Relaxed crystal structures

BaMgH4 (Cmcm), relaxed in HSE06:
{"group": "Cmcm", "cell": {"a": 4.165, "b": 13.662, "c": 5.669}, "sites": [["Ba", "4c", 0, 0.3631, 0.25], ["Mg", "4c", 0, 0.0966, 0.25], ["H", "4a", 0, 0, 0], ["H", "4c", 0, 0.5836, 0.25], ["H", "8f", 0, 0.1895, 0.0071]]}

Ba2PtH6 (I4/mmm), relaxed in HSE06:
{"group": "I4/mmm", "cell": {"a": 5.429, "c": 9.085}, "sites": [["Ba", "4d", 0, 0.5, 0.25], ["Pt", "2a", 0, 0, 0], ["H", "8h", 0.2153, 0.2153, 0], ["H", "4e", 0, 0, 0.2899]]}

BaSiH2 (P21/m), relaxed in HSE06:
{"group": "P2_1/m", "cell": {"a": 4.46, "b": 4.106, "c": 8.174, "beta": 104.23}, "sites": [["Ba", "2e", 0.8321, 0.25, 0.1911], ["Si", "2e", 0.4351, 0.75, 0.4121], ["H", "2e", 0.2561, 0.25, 0.0095], ["H", "2e", 0.0902, 0.75, 0.4182]]}

Ba2H3I (P-3m1), relaxed in HSE06:
{"group": "P-3m1", "cell": {"a": 4.504, "c": 8.095}, "sites": [["Ba", "2d", "1/3", "2/3", 0.3162], ["I", "1a", 0, 0, 0], ["H", "2d", "1/3", "2/3", 0.6427], ["H", "1b", 0, 0, 0.5]]}

Ba2AuH3 (P-3m1), relaxed in HSE06:
{"group": "P-3m1", "cell": {"a": 4.455, "c": 7.724}, "sites": [["Ba", "2d", "1/3", "2/3", 0.3071], ["Au", "1a", 0, 0, 0], ["H", "2d", "1/3", "2/3", 0.6507], ["H", "1b", 0, 0, 0.5]]}

Ba2CdH6 (P-3m1), relaxed in HSE06:
{"group": "P-3m1", "cell": {"a": 5.756, "c": 4.561}, "sites": [["Ba", "2d", "1/3", "2/3", 0.7367], ["Cd", "1a", 0, 0, 0], ["H", "6i", 0.1748, 0.8252, 0.231]]}

BaSiH3 (C2/m), relaxed in HSE06:
{"group": "C2/m", "cell": {"a": 6.311, "b": 6.494, "c": 8.79, "beta": 108.58}, "sites": [["Ba", "4i", 0.3161, 0, 0.168], ["Si", "4i", 0.9061, 0, 0.3584], ["H", "4g", 0, 0.2559, 0], ["H", "8j", 0.7346, 0.1714, 0.3547]]}

BaGeH3 (C2/m), relaxed in HSE06:
{"group": "C2/m", "cell": {"a": 6.373, "b": 6.535, "c": 8.923, "beta": 108.84}, "sites": [["Ba", "4i", 0.3175, 0, 0.1659], ["Ge", "4i", 0.9124, 0, 0.3522], ["H", "4g", 0, 0.2551, 0], ["H", "8j", 0.7323, 0.1753, 0.3475]]}

Ba2GeH4 (Fmm2), relaxed in HSE06:
{"group": "Fmm2", "cell": {"a": 14.356, "b": 6.242, "c": 6.012}, "sites": [["Ba", "8d", 0.1458, 0, 0.5], ["Ge", "4a", 0, 0, -0.0133], ["H", "8c", 0, 0.184, 0.1789], ["H", "8b", 0.25, 0.25, 0.2486]]}

BaSnH3 (C2/m), relaxed in HSE06:
{"group": "C2/m", "cell": {"a": 6.57, "b": 6.74, "c": 9.433, "beta": 109.47}, "sites": [["Ba", "4i", 0.314, 0, 0.15], ["Sn", "4i", 0.915, 0, 0.3391], ["H", "4g", 0, 0.2552, 0], ["H", "8j", 0.7118, 0.1889, 0.3248]]}

BaAgH3 (Pm-3m), relaxed in HSE06:
{"group": "Pm-3m", "cell": {"a": 4.119}, "sites": [["Ba", "1a", 0, 0, 0], ["Ag", "1b", 0.5, 0.5, 0.5], ["H", "3c", 0, 0.5, 0.5]]}

Ba2AgH5 (P4/mmm), relaxed in HSE06:
{"group": "P4/mmm", "cell": {"a": 5.939, "c": 3.803}, "sites": [["Ba", "2e", 0, 0.5, 0.5], ["Ag", "1a", 0, 0, 0], ["H", "1b", 0, 0, 0.5], ["H", "4j", 0.25, 0.25, 0]]}

BaGaH4 (C2/m), relaxed in HSE06:
{"group": "C2/m", "cell": {"a": 6.584, "b": 6.441, "c": 9.107, "beta": 108.12}, "sites": [["Ba", "4i", 0.3076, 0, 0.1606], ["Ga", "4i", 0.8626, 0, 0.3743], ["H", "4g", 0, 0.2596, 0], ["H", "4i", 0.9289, 0, 0.215], ["H", "8j", 0.6964, 0.1938, 0.3383]]}

BaGeH3 (C2), relaxed in HSE06:
{"group": "C2", "cell": {"a": 17.649, "b": 4.549, "c": 4.57, "beta": 103.68}, "sites": [["Ba", "4c", 0.1671, 0, 0.1808], ["Ge", "4c", 0.0732, 0.4917, 0.5827], ["H", "4c", 0.0771, 0.4847, 0.9383], ["H", "4c", 0.085, 0.8436, 0.5991], ["H", "4c", 0.2493, 0.4941, 0.2448]]}

BaGeH3 (C2/m), relaxed in HSE06:
{"group": "C2/m", "cell": {"a": 8.219, "b": 4.69, "c": 10.029, "beta": 90.51}, "sites": [["Ba", "4i", 0.3426, 0, 0.1786], ["Ge", "4i", 0.0233, 0, 0.3789], ["H", "4i", 0.6669, 0, 0.0867], ["H", "8j", 0.1573, 0.2447, 0.3732]]}

Ba2CdH6 (Fm-3m), relaxed in HSE06:
{"group": "Fm-3m", "cell": {"a": 8.167}, "sites": [["Ba", "8c", 0.25, 0.25, 0.25], ["Cd", "4a", 0, 0, 0], ["H", "24e", 0.2448, 0, 0]]}

Ba2CdH6 (I4/mmm), relaxed in HSE06:
{"group": "I4/mmm", "cell": {"a": 4.234, "c": 14.951}, "sites": [["Ba", "4e", 0, 0, 0.3508], ["Cd", "2a", 0, 0, 0], ["H", "4c", 0, 0.5, 0], ["H", "4d", 0, 0.5, 0.25], ["H", "4e", 0, 0, 0.126]]}
